Relaxed structures: amorphous Zn64Ge30In6 oxide

A learned potential made each cell by melting and quenching, and DFT then relaxed it at 0 K.

A cell of the glass, with its volume free (Ge12In4O57Zn27), relaxed in r2SCAN+rVV10:
100
Lattice="10.6225 0 0 0 10.6225 0 0 0 10.6225" pbc="T T T"
Ge 5.766 2.652 0.047
O 2.499 10.557 0.143
Ge 2.321 1.767 0.235
O 2.012 3.667 0.277
Zn 9.49 2.141 0.485
Zn 3.738 6.943 0.743
O 7.34 8.894 0.662
O 0.662 1.632 1.022
O 8.83 3.996 1.233
O 10.24 9.644 1.153
Ge 8.985 8.401 1.275
O 5.696 6.427 1.532
O 8.252 1.106 1.577
Zn 10.222 5.272 1.589
O 3.356 1.678 1.746
O 5.943 3.129 1.701
Zn 1.188 8.195 1.792
Zn 3.595 9.953 1.775
O 10.061 7.133 1.903
O 2.669 7.057 2.269
Zn 0.47 0.436 2.435
Zn 6.314 8.083 2.496
Zn 7.733 2.74 2.615
Zn 5.353 4.836 2.559
O 1.926 9.776 2.746
O 3.496 4.395 3.015
O 8.245 8.623 3.027
O 4.987 9.493 3.047
Zn 8.31 0.002 3.204
Ge 3.113 2.691 3.157
O 0.644 5.013 3.181
O 1.486 2.407 3.868
O 7.094 1.359 3.994
O 9.335 2.733 4.025
O 10.114 10.534 4.024
Zn 5.413 0.467 4.066
Ge 0.18 3.62 4.071
In 2.328 6.092 4.056
O 4.225 1.976 4.305
O 6.185 4.319 4.333
O 6.014 7.167 4.306
Zn 1.154 9.481 4.442
Zn 9.251 7.678 4.569
O 0.581 7.626 4.879
Zn 4.67 8.509 4.865
Ge 6.674 5.829 5.167
O 8.433 5.9 5.21
Zn 10.028 1.164 5.398
O 3.284 7.356 5.434
Zn 7.39 2.196 5.66
In 4.635 3.517 5.686
O 2.827 4.498 5.666
O 0.318 4.213 5.777
O 5.785 9.948 5.763
O 1.929 10.136 6.087
O 8.284 8.392 6.258
O 8.398 0.594 6.464
Ge 1.724 3.426 6.631
Ge 7.31 9.834 6.624
Zn 9.352 4.91 6.664
O 5.752 5.468 6.708
In 1.726 8.065 6.713
O 0.515 1.811 6.871
O 2.972 2.162 6.867
O 8.401 3.22 6.909
O 5.823 2.523 7.04
Ge 1.999 0.674 7.498
Zn 6.889 4.127 7.808
O 0.19 7.136 7.844
Zn 4.685 6.752 7.945
Zn 9.237 1.797 8
O 3.259 8.029 8.144
O 1.745 4.395 8.164
In 8.304 7.58 8.207
O 3.595 0.053 8.299
Zn 4.975 1.332 8.283
O 8.477 5.511 8.302
O 7.138 9.578 8.37
O 1.256 9.878 8.543
O 6.374 7.12 8.954
O 1.569 1.899 9.177
O 9.815 3.237 9.361
Ge 2.901 9.311 9.409
O 9.247 0.699 9.544
Ge 0.839 3.726 9.55
Zn 3.405 4.282 9.572
Ge 0.376 7.089 9.58
O 4.158 5.913 9.746
O 6.571 4.012 9.774
Zn 5.966 8.841 9.765
O 6.227 1.141 9.926
O 4.134 2.554 9.902
Zn 8.593 4.645 10.025
O 9.4 7.794 10.034
Zn 0.218 10.439 10.087
O 0.28 5.442 10.243
Zn 6.075 5.857 10.369
O 1.684 7.979 10.362
Zn 7.735 0.111 10.552
O 4.26 8.812 10.601

A cell of the glass, with its volume free (Ge12In4O57Zn27), relaxed in r2SCAN+rVV10:
100
Lattice="10.729 0 0 0 10.729 0 0 0 10.729" pbc="T T T"
Zn 0.41 4.338 0.1
O 7.312 6.238 0.27
Zn 10.592 9.316 0.347
O 2.193 5.258 0.387
Ge 6.4 4.84 0.684
O 1.629 2.894 1.15
O 0.716 7.671 1.081
Zn 2.609 8.153 1.107
In 2.699 1.066 1.243
O 4.756 5.346 1.183
Ge 3.169 4.117 1.341
O 9.897 5.242 1.299
Zn 7.643 7.971 1.306
O 9.566 2.054 1.383
O 4.231 2.666 1.395
O 7.733 10.402 1.497
In 5.625 10.066 1.613
O 0.781 10.572 1.605
O 3.48 9.9 1.763
O 6.956 3.921 2.035
Ge 10.509 6.682 2.2
Ge 8.636 0.894 2.305
Zn 8.839 3.79 2.476
Zn 5.105 6.808 2.533
O 9.11 7.605 2.716
O 6.337 8.22 2.742
Zn 5.705 2.528 2.83
O 3.276 7.425 2.786
Zn 0.968 3.167 3.032
O 2.726 4.22 3.05
O 5.121 0.627 3.247
O 7.677 1.91 3.357
Ge 0.604 10.637 3.365
O 0.614 6.161 3.645
Zn 3.146 9.187 3.619
O 9.613 0.159 3.667
O 1.608 1.337 3.742
O 10.079 3.517 3.937
In 2.731 5.918 4.118
Zn 7.75 7.468 4.052
O 1.277 9.28 4.246
O 7.827 5.411 4.352
O 5.048 6.081 4.439
O 5.637 3.228 4.699
Zn 9.962 5.21 4.821
Ge 6.271 4.827 4.879
Ge 5.166 0.357 4.983
Zn 8.471 1.447 5.012
O 4.284 9.438 5.227
O 6.779 0.316 5.554
Zn 2.132 1.889 5.557
O 2.784 3.974 5.719
O 3.983 1.309 5.832
O 7.235 7.976 5.808
Zn 0.656 8.175 5.888
O 2.124 6.686 5.969
O 9.866 6.735 6.091
Zn 5.682 6.986 6.368
Zn 4.525 3.152 6.462
O 9.883 9.235 6.65
O 9.149 1.365 6.747
O 0.276 4.583 6.72
O 5.934 5.008 6.66
Ge 1.975 5.112 6.79
Ge 3.665 9.153 6.921
Ge 8.401 8.371 7.089
O 1.108 1.688 7.161
O 1.943 9.326 7.164
Zn 7.444 0.553 7.371
Zn 10.587 0.117 7.477
Zn 10.105 2.874 7.497
O 4.363 7.628 7.528
Ge 9.741 5.769 7.612
O 8.755 4.303 7.745
Zn 6.903 4.061 7.996
O 6.522 2.082 8.103
O 7.504 9.523 8.082
O 4.498 10.109 8.128
O 8.381 6.933 8.165
O 4.025 2.816 8.295
O 2.45 4.998 8.433
In 2.078 2.687 8.81
Zn 4.446 1.078 8.949
O 10.663 6.079 9.15
Zn 1.964 9.897 9.159
O 0.127 3.004 9.443
Zn 4.776 8.48 9.356
O 0.105 10.477 9.46
Zn 1.955 6.486 9.576
O 8.313 1.033 9.81
O 2.658 0.871 9.888
Ge 6.834 1.95 9.86
O 2.794 8.219 9.904
O 6.657 3.748 10.018
Zn 7.695 9.798 9.997
Zn 9.022 6.646 10.109
Zn 10.19 1.404 10.359
O 5.628 0.943 10.606
O 8.954 8.481 10.673
O 6.025 8.843 10.692
